Relaxed structures from a DFT study of these cases:
- bis(ethylcyclopentadienyl)ruthenium adsorbed on a full inhibitor layer of (dimethylamino)dimethyl(3,3,3-trifluoropropyl)silane (bound by SiMe2(C2H4CF3)(NMe2) + H* → SiC5H10F3* + C2H7N; 0.7 per nm²) on methylated amorphous SiO2 (a model of SiOCH), with 2.8 Si-CH3 and 1.4 OH per nm²
- the reaction O-H* + Ru(EtCp)2 → O-Ru(EtCp)* + EtCpH (Ru(EtCp)2 = bis(ethylcyclopentadienyl)ruthenium) at a full inhibitor layer of (dimethylamino)dimethyl(3,3,3-trifluoropropyl)silane (bound by SiMe2(C2H4CF3)(NMe2) + H* → SiC5H10F3* + C2H7N; 0.7 per nm²) on methylated amorphous SiO2 (a model of SiOCH), with 2.8 Si-CH3 and 1.4 OH per nm²
- the reaction O-[C5H10F3Si]* + Ru(EtCp)2 → O-Ru(EtCp)* + [C5H10F3Si]EtCp (Ru(EtCp)2 = bis(ethylcyclopentadienyl)ruthenium) at a full inhibitor layer of (dimethylamino)dimethyl(3,3,3-trifluoropropyl)silane (bound by SiMe2(C2H4CF3)(NMe2) + H* → SiC5H10F3* + C2H7N; 0.7 per nm²) on methylated amorphous SiO2 (a model of SiOCH), with 2.8 Si-CH3 and 1.4 OH per nm²

They can include metastable forms and reference structures, such as a clean host or a free molecule. Learned potentials proposed many of the starting structures, and made any amorphous part.

A slab (C16F3H37O56RuSi30), relaxed in r2SCAN+rVV10 with the first 34 atoms held:
143
Lattice="12.0481 0 0 -0.1842 12.0409 0 0 0 30" pbc="T T F"
H 6.495 8.504 6
H 1.397 2.37 6.221
H 5.891 4.253 6.189
H 11.44 11.547 6.235
O 0.269 11.591 6.618
O 0.771 2.226 6.933
O 8.161 3.645 7.092
H 10.633 4.226 7.212
Si 6.606 3.958 7.436
Si 6.571 8.685 7.449
Si 0.771 0.764 7.654
O 7.192 10.182 7.744
H 2.94 4.14 7.884
Si 9.444 3.98 8.027
O 5.941 2.668 8.148
O 7.549 7.546 8.092
O 5.076 8.57 8.086
O 2.237 0.405 8.21
O 6.488 5.182 8.481
O 9.145 0.083 8.704
O 11.695 0.874 8.784
O 9.067 5.368 8.81
O 3.884 10.753 8.875
O 9.703 2.679 8.951
Si 7.654 6.183 8.968
Si 7.948 10.878 9.001
Si 3.326 0.06 9.346
Si 10.2 1.178 9.301
Si 4.285 9.267 9.312
O 8.806 9.659 9.647
O 2.968 8.441 9.835
O 6.863 11.426 10.101
O 5.329 9.28 10.562
O 2.308 11.819 10.685
Si 3.034 4.282 9.317
O 3.075 5.88 9.429
O 4.475 1.159 9.664
Si 5.369 2.509 9.663
O 4.39 3.737 10.002
O 1.82 3.544 10.099
O 7.321 6.394 10.537
Si 2.867 7.006 10.533
O 6.54 2.641 10.784
O 10.344 1.092 10.905
O 1.39 6.742 11.15
Si 9.179 9.475 11.214
O 11.762 3.26 11.519
O 10.656 10.009 11.519
Si 1.329 3.281 11.622
O 4.122 7.034 11.574
O 9.064 3.198 11.698
O 9.013 7.951 11.661
Si 7.089 11.495 11.732
Si 10.463 2.382 11.889
Si 4.991 8.384 11.917
Si 7.631 2.475 11.969
Si 7.709 7.033 11.969
Si 1.956 0.257 12.122
O 7.918 0.889 12.06
O 8.152 10.351 12.1
O 1.958 1.892 12.213
O 0.266 11.807 12.342
O 1.784 4.557 12.542
O 6.421 7.913 12.499
Si 1.171 6.075 12.611
Si 11.35 10.622 12.838
O 5.889 11.303 12.816
O 4.048 9.225 12.932
H 4.741 4.668 12.967
O 8.119 6.003 13.127
O 11.723 5.967 13.208
O 2.645 11.525 13.24
O 10.69 1.904 13.407
O 7.18 2.923 13.461
O 0.102 9.371 13.483
O 1.88 7.193 13.568
O 10.293 11.32 13.866
C 4.433 4.764 13.999
Si 3.3 10.229 13.967
H 9.892 8.376 14.244
H 8.202 8.844 14.19
Si 1.046 8.371 14.345
H 4.513 6.986 14.354
Si 10.228 0.782 14.47
Si 5.83 11.454 14.476
H 4.098 2.63 14.621
C 4.332 5.994 14.734
Si 8.524 6.42 14.692
C 8.919 8.223 14.714
O 6.069 0.999 14.821
O 8.674 1.077 14.81
Si 7.328 2.023 14.827
C 4.086 3.68 14.875
Si 11.523 6.009 14.859
O 2.227 9.377 14.867
O 4.39 10.865 14.957
O 9.965 5.738 15.115
O 0.06 7.515 15.326
H 8.068 10.671 15.288
H 0.052 3.711 15.426
H 1.497 4.734 15.463
C 7.021 10.558 15.543
Ru 5.778 4.776 15.589
H 6.771 9.5 15.602
C 0.435 4.695 15.708
O 7.423 5.888 15.694
H 8.993 8.57 15.745
O 11.13 0.951 15.791
C 3.958 5.668 16.086
C 3.8 4.235 16.152
H 4.471 8.447 16.276
H 2.13 1.604 16.402
C 7.408 2.99 16.398
H 8.22 3.716 16.437
H 10.66 9.991 16.369
H 0.349 10.247 16.493
H 6.853 10.984 16.538
H 2.037 11.912 16.699
H 6.444 3.429 16.796
H 0.339 4.8 16.792
C 11.442 10.433 16.989
H 3.557 3.69 17.05
C 2.117 0.844 17.188
H 7.586 2.235 17.173
C 3.737 6.626 17.209
H 2.687 6.951 17.179
H 5.701 7.531 17.156
C 4.655 7.844 17.167
Si 11.362 0.213 17.254
F 4.474 1.094 17.257
H 8.977 0.119 17.875
H 11.46 9.893 17.939
C 0.847 0.945 18.035
C 3.362 1.019 18.016
H 4.486 8.486 18.032
H 3.863 6.087 18.153
C 9.879 0.542 18.326
H 0.669 1.988 18.312
H 9.719 1.615 18.457
F 3.328 2.148 18.765
F 3.357 12.037 18.877
H 0.991 0.401 18.977
H 9.993 0.096 19.316

A slab (C23F3H47O56RuSi30), relaxed in r2SCAN+rVV10 with the first 34 atoms held:
160
Lattice="12.0481 0 0 -0.1842 12.0409 0 0 0 30" pbc="T T F"
H 6.495 8.504 6
H 1.397 2.37 6.221
H 5.891 4.253 6.189
H 11.44 11.547 6.236
O 0.269 11.591 6.618
O 0.771 2.226 6.933
O 8.161 3.645 7.092
H 10.633 4.226 7.212
Si 6.606 3.958 7.436
Si 6.571 8.685 7.449
Si 0.771 0.764 7.654
O 7.192 10.182 7.744
H 2.94 4.14 7.884
Si 9.444 3.98 8.027
O 5.941 2.668 8.148
O 7.549 7.546 8.092
O 5.076 8.57 8.086
O 2.237 0.405 8.21
O 6.488 5.182 8.481
O 9.145 0.083 8.704
O 11.695 0.874 8.784
O 9.067 5.368 8.81
O 3.884 10.753 8.875
O 9.703 2.679 8.951
Si 7.654 6.183 8.968
Si 7.948 10.878 9.001
Si 3.326 0.06 9.346
Si 10.2 1.178 9.301
Si 4.285 9.267 9.312
O 8.806 9.659 9.647
O 2.968 8.441 9.835
O 6.863 11.426 10.101
O 5.329 9.28 10.562
O 2.308 11.819 10.685
Si 3.017 4.298 9.334
O 3.002 5.893 9.484
O 4.474 1.165 9.664
Si 5.372 2.515 9.674
O 4.389 3.748 9.989
O 1.807 3.597 10.156
O 7.289 6.467 10.509
Si 2.839 7.028 10.59
O 6.538 2.632 10.823
O 10.33 1.084 10.902
Si 9.198 9.476 11.212
O 1.401 6.8 11.313
O 11.728 3.257 11.539
O 10.683 10.007 11.462
O 4.122 7.043 11.598
Si 1.296 3.313 11.669
O 9.011 7.96 11.717
Si 7.099 11.472 11.714
Si 10.481 2.315 11.944
O 9.057 3.152 11.885
Si 7.662 7.091 11.942
Si 4.965 8.407 11.919
O 7.955 0.846 12.04
Si 7.596 2.408 12.041
Si 1.997 0.299 12.127
O 8.167 10.341 12.097
O 1.971 1.931 12.217
O 0.308 11.834 12.299
O 6.403 7.965 12.515
O 1.678 4.572 12.652
Si 1.151 6.115 12.771
Si 11.446 10.595 12.758
O 5.87 11.308 12.756
O 3.994 9.271 12.876
O 7.971 5.949 13.015
O 0.33 9.353 13.221
O 2.718 11.625 13.268
O 10.797 1.798 13.421
O 11.692 6.124 13.386
O 7.106 2.723 13.559
H 9.262 3.926 13.754
O 1.926 7.151 13.774
O 10.424 11.2 13.863
Si 3.353 10.296 13.958
Si 1.141 8.489 14.322
Si 5.967 11.249 14.419
Si 10.417 0.666 14.535
H 7.042 9.093 14.506
O 9.205 4.339 14.627
Si 8.484 5.803 14.553
O 8.829 0.937 14.794
H 8.251 10.336 14.8
Si 7.468 1.82 14.909
Si 11.247 6.549 14.931
O 9.659 6.898 14.897
O 2.277 9.489 14.875
O 6.286 0.707 15.003
C 7.223 10.044 15.008
O 4.514 10.76 14.956
H 1.301 2.412 15.406
H 6.225 5.456 15.415
O 0.026 7.922 15.355
H 3.059 2.359 15.57
C 7.083 6.061 15.713
H 6.778 7.109 15.68
O 11.341 0.82 15.805
H 2.205 3.884 15.786
H 11.485 4.26 15.839
H 1.328 11.818 15.913
C 2.147 2.811 15.973
H 7.094 9.891 16.082
C 11.676 5.275 16.187
C 7.443 2.749 16.491
H 6.652 3.493 16.522
H 0.676 5.366 16.474
H 8.39 3.248 16.683
H 7.343 5.82 16.744
H 8.349 11.666 16.856
H 9.632 9.285 17.041
C 1.331 11.711 16.988
H 11.074 5.439 17.085
H 0.769 9.587 17.222
H 7.255 2.029 17.293
H 3.407 0.53 17.356
H 4.506 4.291 17.413
Ru 11.157 11.662 17.462
C 9.036 11.374 17.632
C 9.736 10.12 17.721
C 1.047 10.529 17.681
H 11.51 2.34 17.8
Si 1.95 2.379 17.782
C 2.418 0.531 17.853
H 5.026 2.768 18.117
C 4.503 3.702 18.333
C 0.243 2.696 18.473
H 0.095 3.768 18.626
C 9.693 0.154 18.688
C 3.084 3.467 18.837
H 9.419 1.186 18.864
H 2.576 4.434 18.921
F 6.605 4.653 18.898
C 10.552 10.158 18.898
C 1.671 10.62 18.996
C 2.343 11.784 19.128
H 11.186 9.355 19.241
H 5 1.01 19.273
C 5.344 4.443 19.338
H 0.121 2.203 19.44
C 10.455 11.449 19.491
F 4.832 5.654 19.637
H 1.603 9.858 19.763
H 5.033 11.375 19.767
H 3.117 3.065 19.853
C 4.799 0.295 20.071
C 3.296 0.165 20.334
F 5.453 3.767 20.503
H 0.303 0.02 20.608
H 2.916 1.122 20.712
C 11.095 11.914 20.764
H 5.325 0.64 20.963
H 10.859 0.847 21.027
H 2.945 11.475 21.13
H 11.368 9.971 21.695
C 10.89 10.928 21.914
H 9.83 10.737 22.088
H 11.324 11.315 22.836

A slab (C11H28O56RuSi29), relaxed in r2SCAN+rVV10 with the first 34 atoms held:
125
Lattice="12.0481 0 0 -0.1842 12.0409 0 0 0 30" pbc="T T F"
H 6.495 8.504 6
H 1.397 2.37 6.221
H 5.891 4.253 6.189
H 11.44 11.547 6.235
O 0.269 11.591 6.618
O 0.771 2.226 6.933
O 8.161 3.645 7.092
H 10.633 4.226 7.212
Si 6.606 3.958 7.436
Si 6.571 8.685 7.449
Si 0.771 0.764 7.654
O 7.192 10.182 7.744
H 2.94 4.14 7.884
Si 9.444 3.98 8.027
O 5.941 2.668 8.148
O 7.549 7.546 8.092
O 5.076 8.57 8.086
O 2.237 0.405 8.21
O 6.488 5.182 8.481
O 9.145 0.083 8.704
O 11.695 0.874 8.784
O 9.067 5.368 8.81
O 3.884 10.753 8.875
O 9.703 2.679 8.951
Si 7.654 6.183 8.968
Si 7.948 10.878 9.001
Si 3.326 0.06 9.346
Si 10.2 1.178 9.301
Si 4.285 9.267 9.312
O 8.806 9.659 9.647
O 2.968 8.441 9.835
O 6.863 11.426 10.101
O 5.329 9.28 10.562
O 2.308 11.819 10.685
Si 3.014 4.297 9.33
O 3.011 5.893 9.466
O 4.473 1.164 9.662
Si 5.367 2.515 9.67
O 4.383 3.745 9.989
O 1.801 3.598 10.15
O 7.307 6.463 10.518
Si 2.849 7.023 10.578
O 6.535 2.631 10.81
O 10.322 1.086 10.903
Si 9.204 9.483 11.212
O 1.405 6.792 11.285
O 11.725 3.257 11.538
O 10.684 10.026 11.476
O 4.134 7.031 11.581
Si 1.295 3.313 11.665
O 9.02 7.969 11.719
Si 7.094 11.467 11.714
Si 10.466 2.33 11.931
O 9.039 3.156 11.87
Si 4.968 8.4 11.916
Si 7.578 2.414 12.037
Si 7.675 7.094 11.952
Si 2.004 0.295 12.132
O 7.93 0.849 12.059
O 8.176 10.351 12.096
O 1.969 1.929 12.212
O 0.315 11.834 12.33
O 6.407 7.964 12.518
O 1.682 4.574 12.641
Si 1.155 6.12 12.747
O 5.865 11.265 12.746
Si 11.428 10.612 12.784
O 3.972 9.247 12.863
O 8.007 5.97 13.04
O 0.274 9.36 13.286
O 2.735 11.616 13.262
O 10.759 1.819 13.418
O 11.695 6.131 13.353
O 7.069 2.758 13.54
O 1.928 7.17 13.736
H 9.219 3.882 13.75
O 10.39 11.241 13.871
Si 3.355 10.28 13.952
Si 1.133 8.478 14.336
Si 5.966 11.248 14.41
Si 10.329 0.7 14.513
O 9.176 4.282 14.629
Si 8.506 5.772 14.577
H 7.071 9.119 14.71
H 8.281 10.397 14.735
O 8.767 1 14.818
O 6.216 0.728 14.936
Si 7.381 1.857 14.905
Si 11.306 6.475 14.935
O 2.269 9.491 14.882
O 4.534 10.704 14.946
O 9.716 6.807 14.971
C 7.276 10.134 15.055
H 6.235 5.464 15.433
O 0.066 7.852 15.384
C 7.105 6.05 15.732
H 6.823 7.105 15.708
O 11.214 0.867 15.833
H 11.451 4.157 15.754
H 0.895 5.067 16.059
C 11.852 5.124 16.057
H 7.239 10.141 16.148
C 7.249 2.762 16.497
H 6.333 3.35 16.553
H 8.104 3.404 16.689
H 7.36 5.798 16.761
H 2.907 0.32 16.977
H 11.533 5.325 17.083
H 1.333 9.78 17.115
H 7.201 2.002 17.281
H 10.74 9.258 17.264
Ru 11.588 11.948 17.4
H 3.445 10.829 17.456
C 0.643 10.212 17.823
C 3.209 11.835 17.802
C 11.285 9.945 17.895
H 4.338 0.299 18.01
C 0.973 11.207 18.801
C 10.741 10.785 18.926
C 2.318 11.813 19.039
H 9.702 10.848 19.212
H 2.36 0.787 19.422
C 11.814 11.547 19.482
H 2.814 11.252 19.84
H 11.905 0.27 20.239

A molecule (C12F3H19Si), relaxed in r2SCAN+rVV10:
35
C12F3H19Si
Si -1.47 -0.032 -0.38
C -1.906 -0.469 -2.146
H -2.565 -1.34 -2.18
H -1.031 -0.691 -2.758
H -2.436 0.363 -2.616
C -3.057 0.254 0.567
H -3.679 0.995 0.058
H -3.64 -0.667 0.64
H -2.875 0.608 1.583
F 1.898 3.211 0.169
C 0.741 3.378 0.844
F 1.063 3.876 2.056
F 0.051 4.343 0.196
C -0.04 2.099 0.958
C -0.422 1.527 -0.405
H 0.574 1.397 1.524
H -0.921 2.325 1.563
H -0.982 2.278 -0.974
H 0.486 1.325 -0.981
C -0.518 -1.492 0.419
C 0.932 -1.476 0.059
C 1.453 -1.672 -1.327
C 2.971 -1.737 -1.418
C 1.646 -1.254 1.195
C 0.749 -1.18 2.328
C -0.524 -1.346 1.9
H -1.051 -2.38 0.057
H 1.017 -2.588 -1.746
H 1.093 -0.865 -1.977
H 3.29 -1.901 -2.448
H 3.366 -2.55 -0.807
H 3.425 -0.807 -1.071
H 2.721 -1.161 1.256
H 1.059 -1.015 3.351
H -1.417 -1.355 2.509
